Relaxed structures from a DFT study of these cases:
- an O vacancy with added Se near the interface of amorphous Al2O3 on amorphous InGaZnO4
- an O vacancy near the interface of amorphous Al2O3 on amorphous InGaZnO4

They can include metastable forms and reference structures, such as a clean host or a free molecule. Learned potentials proposed many of the starting structures, and made any amorphous part.

A periodic cell (Al52Ga20In20O157SeZn20, charge +1, net moment 1 μB), relaxed in HSE06:
270
Lattice="11 0 0 0 11 0 0 0 25.6374" pbc="T T T"
O 0.224 9.883 0.202
Ga 8.264 3.702 0.282
O 7.545 9.447 0.264
In 2.563 3.952 0.508
Zn 6.818 0.198 0.636
O 5.666 7.172 0.63
Zn 3.547 0.542 0.698
O 8.963 5.29 1.004
Ga 5.67 5.297 1.072
In 10.932 6.102 1.116
In 3.567 7.521 1.098
O 1.374 7.687 1.118
In 9.382 9.059 1.081
O 5.842 3.23 1.178
O 3.818 5.395 1.325
O 9.046 2.662 1.609
Zn 10.964 2.868 1.612
O 0.374 0.931 1.693
O 3.055 2.204 1.659
O 3.317 9.823 1.663
Zn 1.444 9.647 1.754
O 5.664 0.32 2.244
O 0.889 4.469 2.194
O 9.681 7.474 2.51
Ga 5.828 2.1 2.566
O 8.818 10.474 2.619
Zn 8.448 5.737 2.845
O 6.413 5.601 2.852
Ga 10.386 0.295 3.078
O 4.398 7.748 3.091
O 0.431 9.703 3.435
Ga 2.931 2.045 3.456
Zn 8.865 2.849 3.525
In 4.369 9.94 3.475
O 1.172 6.718 3.736
O 7.164 2.002 3.84
O 4.667 2.716 3.896
Ga 10.803 7.929 3.9
Zn 5.061 4.722 4.008
Ga 1.387 4.868 3.97
O 9.287 4.577 4.217
O 1.701 3.02 4.334
Zn 2.99 7.133 4.291
In 6.131 7.407 4.279
O 3.015 0.443 4.371
O 10.104 1.496 4.404
O 6.141 9.483 4.447
In 7.597 10.95 4.378
O 3.271 5.2 4.596
Zn 1.607 10.08 4.924
O 7.981 7.017 5.061
O 3.101 8.882 5.114
Ga 5.855 2.446 5.482
O 6.277 4.252 5.531
Zn 0.175 2.718 5.573
O 10.766 8.155 5.69
O 8.88 10.198 5.849
O 0.888 4.858 5.897
In 8.297 5.094 5.921
O 6.736 0.973 6.081
O 5.198 6.882 6.145
In 2.832 4.051 6.368
Zn 2.939 0.89 6.549
O 4.262 2.374 6.561
Zn 0.422 6.56 6.615
In 8.796 8.265 6.639
O 1.025 10.734 6.656
In 4.074 8.403 6.892
O 1.607 2.43 7.047
In 9.973 0.372 7.129
O 9.779 2.493 7.076
O 9.543 6.34 7.302
O 4.296 10.523 7.314
Zn 5.717 5.452 7.437
O 1.969 7.665 7.517
Ga 1.054 9.25 7.741
O 7.52 4.561 7.811
In 6.545 10.887 7.792
O 7.124 8.852 7.868
O 4.07 4.528 8.005
O 10.315 9.121 8.357
Ga 4.478 2.744 8.482
O 8.447 0.465 8.596
In 8.135 2.688 8.589
In 0.285 2.989 8.591
O 6.142 1.961 8.681
Zn 8.791 5.59 8.947
O 4.316 8.436 9.003
O 2.112 9.82 9.246
Ga 3.985 10.383 9.17
O 10.956 1.003 9.25
O 3.461 1.325 9.359
O 6.016 6.174 9.462
Zn 2.508 7.782 9.532
O 9.652 3.916 9.571
In 6.334 8.221 9.682
O 1.828 3.72 9.764
O 5.738 10.445 9.928
Zn 1.636 0.523 9.961
Ga 10.173 8.21 9.951
O 8.604 7.229 10.075
O 0.665 7.177 10.167
O 4.631 3.464 10.432
In 9.413 0.405 10.536
Ga 4.829 5.281 10.478
Zn 6.113 1.446 10.609
O 8.023 1.979 10.721
O 3.286 6.401 10.749
In 1.336 5.38 10.867
Ga 2.988 2.764 10.97
O 9.9 9.495 11.311
O 2.066 1.323 11.641
Zn 8.221 6.575 11.811
O 3.371 9.26 11.91
In 9.121 3.197 12.016
O 10.951 4.373 12.026
O 7.702 4.789 12.01
O 5.895 8.336 12.02
Ga 4.185 7.474 12.118
O 5.177 1.17 12.245
O 5.203 5.784 12.344
Zn 5.033 10.274 12.313
O 10.173 1.242 12.384
O 2.58 4.051 12.363
Ga 0.907 1.089 13.021
Ga 9.904 8.939 13.103
O 8.355 7.837 13.232
Al 1.063 3.971 13.314
Al 6.507 4.927 13.259
O 0.529 8.033 13.387
Ga 2.24 9.023 13.368
O 7.779 1.985 13.626
O 3.155 7.284 13.605
Ga 5.951 1.945 13.706
Zn 3.792 4.822 13.653
O 5.436 3.688 13.797
Ga 6.662 8.401 13.851
O 1.308 10.585 13.922
O 6.222 10.16 14.085
O 0.965 2.491 14.192
O 1.31 5.295 14.367
Se 9.441 4.271 14.454
O 9.501 9.964 14.553
O 7.064 5.691 14.792
Al 0.69 6.888 14.771
In 9.099 1.028 14.857
O 3.051 9.267 15.101
O 5.574 7.658 15.259
O 5.265 1.437 15.389
O 3.965 5.703 15.422
Al 3.571 7.554 15.436
O 10.143 7.201 15.536
Al 1.832 10.38 15.721
Al 6.083 10.896 15.696
O 2.908 3.402 15.794
Al 8.559 6.361 15.78
Al 5.632 5.729 15.961
O 1.899 6.967 16.024
Al 9.731 8.914 16.022
Al 1.219 2.497 16.074
Al 2.22 5.079 16.079
O 8.066 8.147 16.188
O 7.736 0.205 16.279
O 2.087 0.986 16.284
O 10.389 1.878 16.269
Al 4.447 2.738 16.398
O 0.342 9.617 16.416
O 0.533 4.17 16.571
O 5.649 4.063 16.721
Al 9.735 3.51 16.833
O 5.439 9.747 16.83
Al 6.434 8.206 16.945
O 8.715 5.093 17.066
O 7.981 2.717 17.246
O 3.938 7.677 17.34
O 6.499 6.386 17.385
Al 7.179 4.232 17.608
O 2.607 10.133 17.665
Al 7.818 1.079 17.828
O 4.169 1.904 17.916
O 2.487 5.185 17.857
Al 4.102 9.324 17.886
Al 0.855 9.523 18.135
Al 2.513 1.013 18.164
O 1.378 2.458 18.152
Al 2.645 6.864 18.296
Al 1.047 4.28 18.501
O 10.103 3.4 18.624
O 1.28 7.907 18.63
O 10.077 9.018 18.596
O 6.387 0.501 18.666
O 6.73 8.492 18.702
O 9.267 0.754 18.776
O 0.763 0.128 18.923
Al 10.808 1.753 18.89
O 10.968 5.672 18.859
Al 7.123 6.754 19.133
O 7.38 4.679 19.311
Al 9.341 4.983 19.323
Al 10.597 7.359 19.302
O 8.843 6.758 19.381
Al 5.015 1.471 19.475
O 4.493 9.319 19.641
Al 9.422 10.241 19.695
Al 6.317 9.931 19.819
O 3.269 0.816 19.878
O 3.391 6.728 19.922
O 1.787 4.216 20.287
O 5.88 6.352 20.337
O 5.896 2.769 20.439
O 7.926 10.169 20.532
O 0.383 1.841 20.596
Al 4.774 7.72 20.741
Al 0.915 0.112 20.805
Al 6.064 4.59 20.788
O 5.493 0.324 20.897
O 2.01 9.693 20.87
O 9.703 4.653 21.016
Al 2.873 5.439 20.997
O 0.027 7.398 21.022
Al 3.696 10.414 20.972
O 10.371 10.311 21.135
O 6.148 8.749 21.439
Al 1.285 3.007 21.476
O 4.293 4.54 21.615
Al 6.521 1.637 21.806
Al 1.603 8.104 21.771
Al 0.014 5.727 21.859
O 3.573 8.223 22.011
O 1.793 6.248 22.136
Al 7.531 9.582 22.149
O 8.182 2.31 22.239
O 7.111 4.83 22.296
Al 8.774 4.142 22.424
O 2.647 2.406 22.5
O 0.964 0.349 22.609
O 0.462 3.986 22.647
O 3.811 10.893 22.768
Al 4.081 3.352 22.916
Al 10.542 10.168 22.919
O 6.945 0.084 23.009
O 8.989 9.032 23.016
O 5.551 2.388 23.116
O 9.758 5.89 23.148
Al 2.428 0.817 23.336
O 0.694 8.759 23.279
O 4.981 6.427 23.592
Al 4.115 7.9 23.636
Al 6.525 5.743 23.707
Al 5.303 10.816 23.72
Al 8.63 1.664 23.847
Al 9.246 7.421 23.785
O 9.927 0.489 24.183
O 9.271 3.487 24.169
O 7.54 7.134 24.195
O 5.35 9.113 24.237
Al 0.056 3.912 24.32
O 4.018 3.47 24.686
O 2.817 8.066 24.787
O 2.124 0.525 25.002
Al 5.679 2.65 25.008
Al 1.014 8.354 25.01
O 6.648 4.582 25.081
O 5.148 0.809 25.189
O 7.454 1.935 25.169
O 0.985 5.098 25.214
Al 6.537 8.204 25.193
O 0.52 2.547 25.32
O 10.224 7.639 25.254
Al 0.396 0.724 25.473

A periodic cell (Al52Ga20In20O157SeZn20), relaxed in HSE06:
270
Lattice="11 0 0 0 11 0 0 0 25.6374" pbc="T T T"
O 0.264 9.891 0.231
Ga 8.299 3.709 0.298
O 7.579 9.445 0.256
In 2.591 3.958 0.482
Zn 6.879 0.203 0.645
Zn 3.551 0.544 0.682
O 5.714 7.177 0.655
Ga 5.701 5.298 1.073
O 8.992 5.289 1.052
In 10.955 6.115 1.13
In 3.599 7.515 1.076
O 1.402 7.69 1.122
In 9.413 9.065 1.08
O 5.853 3.217 1.177
O 3.848 5.392 1.305
O 3.081 2.221 1.629
O 9.072 2.661 1.632
Zn 10.987 2.881 1.615
O 3.356 9.797 1.591
O 0.386 0.947 1.731
Zn 1.478 9.636 1.8
O 0.913 4.477 2.187
O 5.788 0.29 2.305
O 9.689 7.496 2.532
Ga 5.834 2.097 2.568
O 8.835 10.514 2.576
O 6.423 5.572 2.861
Zn 8.472 5.75 2.9
Ga 10.4 0.29 3.116
O 4.371 7.714 3.081
Ga 2.908 2.039 3.424
In 4.341 9.901 3.445
Zn 8.871 2.832 3.542
O 0.447 9.712 3.476
O 1.146 6.721 3.731
O 7.17 2.025 3.842
O 4.652 2.691 3.89
Ga 10.802 7.955 3.938
Zn 5.05 4.695 3.995
Ga 1.398 4.877 3.956
O 2.982 0.379 4.147
In 7.479 10.921 4.249
O 1.688 3.015 4.326
O 9.311 4.54 4.26
Zn 2.962 7.132 4.286
In 6.1 7.363 4.286
O 6.088 9.428 4.434
O 10.116 1.442 4.519
O 3.261 5.189 4.578
Zn 1.656 10.194 4.974
O 7.952 6.952 5.064
O 3.051 8.875 5.102
Ga 5.794 2.423 5.504
O 6.237 4.231 5.541
Zn 0.155 2.87 5.59
O 10.707 8.123 5.729
O 8.794 10.122 5.681
O 0.882 4.873 5.88
O 6.715 0.953 6.045
In 8.287 5.043 5.959
O 5.126 6.867 6.122
In 2.823 4.037 6.356
O 4.207 2.35 6.572
In 8.753 8.247 6.648
Zn 0.362 6.537 6.674
O 0.896 10.755 6.678
In 9.826 0.504 6.753
In 3.989 8.377 6.889
Zn 2.825 0.933 7.005
O 1.54 2.475 7.082
O 9.758 2.599 7.067
O 4.263 10.472 7.278
Zn 5.679 5.438 7.395
O 9.48 6.294 7.356
O 1.873 7.694 7.517
O 7.475 4.496 7.819
O 7.088 8.847 7.834
Ga 0.879 9.255 7.764
In 6.518 10.878 7.767
O 4.037 4.524 7.992
O 8.493 0.489 8.445
O 10.168 9.022 8.402
Ga 4.447 2.752 8.517
In 8.104 2.639 8.589
O 6.106 1.946 8.692
In 0.247 2.978 8.661
Zn 8.626 5.591 9.004
O 4.278 8.417 9.005
O 3.37 1.229 9.135
Ga 3.967 10.325 9.146
O 2.038 9.812 9.215
O 5.961 6.155 9.335
O 10.962 1.079 9.446
Zn 2.395 7.813 9.511
O 9.564 3.897 9.625
In 6.327 8.201 9.656
O 1.809 3.767 9.759
O 5.732 10.451 9.869
Zn 1.655 0.496 10.025
Ga 9.989 8.105 10.001
O 0.54 7.161 10.163
O 8.386 7.166 10.19
O 4.538 3.442 10.396
Ga 4.774 5.289 10.396
In 9.394 0.325 10.515
Zn 6.109 1.409 10.617
O 8.029 1.865 10.731
O 3.209 6.435 10.657
In 1.344 5.442 10.898
Ga 2.889 2.903 11.077
O 9.806 9.443 11.325
O 2.076 1.374 11.656
In 9.256 3.283 11.783
Zn 7.521 6.429 11.91
O 3.335 9.275 11.857
O 0.083 4.275 11.965
Ga 4.192 7.501 12.028
O 5.905 8.427 11.978
O 7.658 4.561 12.118
O 5.26 5.919 12.1
O 5.096 1.157 12.212
Zn 5.008 10.258 12.324
O 2.626 4.165 12.427
O 10.1 1.258 12.533
Ga 0.901 1.117 13.046
Ga 9.828 8.817 13.109
O 8.268 7.735 13.229
Al 1.054 4.021 13.411
O 0.533 8.014 13.398
Ga 2.24 9.012 13.356
Zn 4.073 4.983 13.506
O 3.234 7.319 13.575
Ga 5.723 1.939 13.714
O 7.566 2.224 13.816
Al 7.279 4.123 13.82
O 5.518 3.744 13.878
Ga 6.667 8.426 13.865
O 1.337 10.593 13.904
O 6.218 10.191 14.073
O 1.142 2.486 14.204
Se 9.634 4.267 14.427
O 1.443 5.352 14.403
O 9.475 9.948 14.508
In 9.124 1.115 14.738
Al 0.734 6.891 14.814
O 7.162 5.558 14.964
O 3.078 9.276 15.085
O 5.631 7.647 15.256
O 5.189 1.398 15.416
O 4.017 5.718 15.407
Al 3.628 7.563 15.423
O 10.184 7.22 15.553
Al 1.849 10.387 15.697
Al 6.117 10.912 15.696
Al 8.635 6.317 15.802
O 2.954 3.392 15.866
Al 5.676 5.692 15.957
Al 9.74 8.934 15.993
Al 1.281 2.499 16.081
Al 2.318 5.082 16.063
O 1.961 7.008 16.061
O 7.774 0.267 16.219
O 10.431 1.877 16.229
O 8.104 8.133 16.215
O 2.117 0.97 16.309
Al 4.47 2.736 16.448
O 0.357 9.633 16.405
O 0.611 4.171 16.604
Al 9.8 3.524 16.796
O 5.67 4.043 16.78
O 5.501 9.748 16.831
Al 6.469 8.18 16.952
O 8.81 5.109 17.148
O 8.023 2.748 17.235
O 4.006 7.693 17.338
O 6.516 6.364 17.422
Al 7.226 4.263 17.615
O 2.644 10.123 17.684
Al 7.872 1.103 17.791
O 2.554 5.199 17.859
Al 4.152 9.337 17.88
O 4.205 1.876 17.95
Al 0.881 9.525 18.122
Al 2.544 0.997 18.178
O 1.426 2.446 18.176
Al 2.68 6.885 18.259
Al 1.105 4.284 18.476
O 10.153 3.397 18.612
O 1.315 7.919 18.639
O 10.116 9.024 18.613
O 6.45 0.513 18.664
O 6.766 8.488 18.714
O 9.307 0.76 18.762
O 0.797 0.122 18.933
Al 10.85 1.761 18.888
O 0.034 5.677 18.886
Al 7.165 6.75 19.143
O 7.412 4.679 19.332
Al 9.392 4.984 19.283
Al 10.636 7.366 19.307
O 8.887 6.761 19.392
Al 5.06 1.466 19.487
O 4.537 9.333 19.642
Al 9.462 10.255 19.692
Al 6.366 9.938 19.808
O 3.295 0.814 19.911
O 3.433 6.745 19.904
O 1.84 4.21 20.284
O 5.926 6.36 20.361
O 5.931 2.767 20.46
O 7.967 10.179 20.537
O 0.413 1.84 20.604
Al 4.813 7.729 20.723
Al 0.955 0.114 20.803
Al 6.112 4.593 20.783
O 5.539 0.324 20.901
O 2.048 9.691 20.893
O 9.735 4.657 21.001
Al 2.917 5.447 20.97
O 0.053 7.412 21.035
Al 3.733 10.41 20.98
O 10.405 10.32 21.14
O 6.184 8.756 21.448
Al 1.324 3.01 21.466
O 4.335 4.551 21.615
Al 6.561 1.635 21.811
Al 0.045 5.727 21.836
Al 1.635 8.102 21.77
O 3.618 8.214 22.01
O 1.829 6.244 22.117
Al 7.568 9.587 22.147
O 8.223 2.308 22.247
O 7.149 4.822 22.308
Al 8.816 4.143 22.412
O 2.683 2.411 22.502
O 0.995 0.352 22.612
O 0.487 3.979 22.644
O 3.849 10.895 22.782
Al 4.123 3.353 22.904
Al 10.578 10.172 22.917
O 6.982 0.083 23.023
O 9.024 9.037 23.02
O 5.588 2.378 23.127
O 9.801 5.889 23.145
Al 2.459 0.822 23.331
O 0.724 8.763 23.289
O 5.022 6.423 23.637
Al 4.151 7.894 23.633
Al 6.568 5.737 23.715
Al 5.341 10.813 23.733
Al 9.287 7.424 23.779
Al 8.665 1.668 23.856
O 9.959 0.49 24.2
O 9.298 3.495 24.182
O 7.583 7.129 24.199
O 5.379 9.108 24.248
Al 0.082 3.92 24.316
O 4.055 3.472 24.675
O 2.842 8.049 24.774
O 2.138 0.539 24.997
Al 5.706 2.641 25.014
Al 1.046 8.362 25.018
O 6.691 4.585 25.101
O 5.185 0.8 25.213
O 7.49 1.936 25.182
O 1.005 5.106 25.216
Al 6.571 8.197 25.194
O 0.536 2.554 25.331
O 10.255 7.644 25.259
Al 0.418 0.729 25.492

A periodic cell (Al52Ga20In20O157SeZn20), relaxed in HSE06:
270
Lattice="11 0 0 0 11 0 0 0 25.6374" pbc="T T T"
O 0.25 9.888 0.214
Ga 8.274 3.723 0.283
O 7.569 9.454 0.258
In 2.58 3.961 0.485
Zn 6.84 0.214 0.587
O 5.694 7.173 0.628
Zn 3.582 0.538 0.688
O 8.974 5.307 1.02
Ga 5.685 5.298 1.078
In 10.948 6.111 1.136
In 3.585 7.523 1.073
O 1.387 7.687 1.114
In 9.403 9.062 1.092
O 5.865 3.236 1.172
O 3.832 5.401 1.306
O 3.074 2.228 1.61
O 9.053 2.669 1.595
Zn 10.97 2.868 1.607
O 3.362 9.76 1.561
O 0.398 0.939 1.694
Zn 1.487 9.646 1.77
O 5.646 0.327 2.153
O 0.894 4.46 2.199
O 9.713 7.486 2.533
Ga 5.839 2.087 2.551
O 8.867 10.459 2.639
O 6.42 5.589 2.86
Zn 8.467 5.75 2.87
Ga 10.435 0.284 3.09
O 4.409 7.731 3.081
Ga 2.935 2.033 3.406
In 4.422 9.918 3.388
Zn 8.851 2.829 3.512
O 0.491 9.71 3.466
O 1.179 6.707 3.732
O 7.168 1.947 3.823
O 4.671 2.691 3.88
Ga 10.846 7.954 3.924
Zn 5.07 4.697 4.02
Ga 1.398 4.85 3.966
O 3.035 0.357 4.088
O 9.264 4.549 4.225
O 1.732 2.989 4.349
Zn 2.992 7.131 4.282
In 6.138 7.393 4.272
O 10.11 1.498 4.389
O 6.195 9.47 4.369
In 7.648 10.94 4.407
O 3.274 5.189 4.587
Zn 1.733 10.178 4.93
O 7.986 6.99 5.055
O 3.127 8.86 5.123
Ga 5.797 2.385 5.497
O 6.258 4.184 5.53
Zn 0.148 2.71 5.578
O 10.775 8.134 5.723
O 0.866 4.822 5.86
In 8.26 5.059 5.924
O 8.902 10.184 5.888
O 6.734 0.948 6.099
O 5.225 6.842 6.14
In 2.819 3.989 6.329
O 4.205 2.304 6.563
Zn 0.401 6.504 6.614
In 8.792 8.236 6.646
O 1.08 10.722 6.684
In 4.078 8.344 6.892
Zn 2.843 0.892 7.026
O 1.534 2.457 7.087
O 9.737 2.451 7.08
In 9.981 0.338 7.208
O 9.525 6.309 7.306
O 4.356 10.426 7.325
Zn 5.685 5.423 7.464
O 1.966 7.594 7.506
Ga 1.042 9.173 7.691
O 7.48 4.551 7.81
In 6.533 10.84 7.806
O 7.133 8.803 7.898
O 4.036 4.487 7.978
O 10.305 9.119 8.34
Ga 4.442 2.729 8.513
O 8.415 0.442 8.636
In 8.091 2.671 8.591
In 0.222 3.007 8.619
O 6.099 1.94 8.716
Zn 8.75 5.583 8.956
O 4.322 8.35 9.013
O 3.375 1.201 9.11
O 2.101 9.76 9.219
Ga 3.994 10.271 9.181
O 10.95 0.986 9.251
O 9.588 3.909 9.537
O 5.971 6.105 9.486
Zn 2.486 7.737 9.524
In 6.345 8.147 9.718
O 1.749 3.762 9.787
Zn 1.643 0.479 9.942
Ga 10.138 8.226 9.951
O 5.726 10.39 9.96
O 8.579 7.217 10.106
O 0.627 7.2 10.152
O 4.495 3.422 10.442
Ga 4.781 5.246 10.531
In 9.409 0.436 10.572
Zn 6.11 1.383 10.629
O 7.996 1.981 10.731
O 3.24 6.387 10.768
In 1.276 5.424 10.935
Ga 2.833 2.888 11.069
O 9.876 9.508 11.312
O 2.105 1.307 11.599
Zn 8.304 6.494 11.862
O 3.379 9.251 11.889
O 10.799 4.512 11.997
O 7.581 4.777 11.968
In 8.996 3.182 12.123
O 5.887 8.264 12.055
O 5.157 1.119 12.247
Ga 4.152 7.429 12.156
Zn 5.063 10.218 12.317
O 10.22 1.293 12.36
O 2.383 4.087 12.429
O 5.088 5.721 12.38
Ga 0.95 1.149 13.009
Ga 9.908 8.948 13.106
O 8.387 7.812 13.241
Al 6.439 4.926 13.272
Al 0.728 4.083 13.445
O 0.546 8.077 13.394
Ga 2.262 9.074 13.37
O 7.76 1.797 13.556
O 3.128 7.356 13.647
Ga 5.949 1.891 13.696
O 5.419 3.632 13.803
Zn 3.67 4.606 13.78
Ga 6.679 8.353 13.879
O 1.333 10.637 13.915
O 6.239 10.12 14.093
O 1.012 2.521 14.195
O 1.389 5.363 14.395
Se 9.448 4.234 14.451
O 9.512 9.983 14.55
O 6.994 5.765 14.756
Al 0.736 6.941 14.789
In 9.121 1.058 14.88
O 3.065 9.319 15.124
O 5.549 7.695 15.299
O 5.287 1.42 15.4
O 3.958 5.736 15.429
Al 3.58 7.595 15.45
O 10.163 7.218 15.519
Al 8.583 6.331 15.676
Al 1.833 10.42 15.715
Al 6.118 10.883 15.692
O 2.962 3.432 15.763
Al 5.619 5.773 15.968
Al 9.73 8.919 16.009
Al 1.246 2.522 16.056
Al 2.238 5.116 16.093
O 1.91 7.02 16.085
O 8.062 8.139 16.147
O 7.762 0.211 16.294
O 2.118 1.018 16.288
O 10.425 1.888 16.297
Al 4.489 2.747 16.389
O 0.347 9.643 16.41
O 0.589 4.187 16.587
O 5.67 4.087 16.701
Al 9.756 3.543 16.797
O 5.468 9.771 16.854
O 8.728 5.129 17.039
Al 6.449 8.215 16.95
O 7.992 2.741 17.246
O 6.49 6.397 17.404
O 3.953 7.71 17.357
Al 7.2 4.269 17.584
O 2.615 10.166 17.682
Al 7.831 1.107 17.829
O 4.195 1.933 17.916
O 2.52 5.205 17.871
Al 4.113 9.356 17.884
Al 0.86 9.547 18.129
Al 2.538 1.041 18.161
O 1.407 2.475 18.168
Al 2.644 6.895 18.279
Al 1.069 4.298 18.492
O 10.122 3.429 18.602
O 1.288 7.942 18.649
O 10.08 9.038 18.593
O 6.406 0.524 18.674
O 6.761 8.509 18.706
O 9.276 0.784 18.784
O 0.761 0.145 18.927
Al 10.822 1.778 18.871
O 10.992 5.697 18.857
Al 7.142 6.766 19.128
O 7.4 4.699 19.3
Al 9.364 5.001 19.311
Al 10.608 7.382 19.303
O 8.862 6.773 19.39
Al 5.037 1.494 19.472
O 4.513 9.344 19.64
Al 9.438 10.267 19.69
Al 6.336 9.95 19.812
O 3.29 0.841 19.875
O 3.401 6.755 19.913
O 1.797 4.236 20.288
O 5.898 6.372 20.336
O 5.922 2.788 20.434
O 7.942 10.189 20.53
O 0.389 1.863 20.59
Al 4.787 7.739 20.727
Al 0.921 0.134 20.8
Al 6.087 4.608 20.775
O 5.51 0.346 20.898
O 2.025 9.719 20.875
O 9.726 4.665 21.007
Al 2.889 5.461 20.981
O 0.04 7.417 21.025
Al 3.71 10.438 20.962
O 10.383 10.326 21.136
O 6.162 8.767 21.438
Al 1.297 3.023 21.47
O 4.309 4.558 21.596
Al 6.544 1.653 21.8
Al 1.619 8.123 21.767
Al 0.032 5.742 21.851
O 3.589 8.234 22.004
O 1.81 6.263 22.129
Al 7.55 9.595 22.142
O 8.208 2.321 22.235
O 7.133 4.844 22.287
Al 8.796 4.158 22.416
O 2.665 2.422 22.491
O 0.974 0.373 22.606
O 0.476 3.999 22.649
O 3.821 10.904 22.757
Al 4.101 3.371 22.897
Al 10.557 10.182 22.918
O 6.96 0.092 23.004
O 9.004 9.044 23.013
O 5.577 2.42 23.099
O 9.773 5.904 23.14
Al 2.442 0.833 23.33
O 0.707 8.777 23.279
O 4.999 6.43 23.586
Al 4.128 7.9 23.625
Al 6.545 5.751 23.701
Al 5.315 10.815 23.7
Al 8.655 1.681 23.845
Al 9.262 7.435 23.782
O 9.942 0.495 24.186
O 9.285 3.504 24.169
O 7.557 7.144 24.188
O 5.36 9.116 24.236
Al 0.069 3.92 24.32
O 4.04 3.494 24.665
O 2.819 8.04 24.761
O 2.143 0.534 24.994
Al 5.694 2.664 24.991
Al 1.027 8.359 25.011
O 5.158 0.829 25.147
O 6.67 4.591 25.075
O 7.469 1.944 25.156
O 0.99 5.105 25.221
Al 6.555 8.212 25.191
O 0.528 2.549 25.313
O 10.236 7.648 25.255
Al 0.42 0.726 25.477
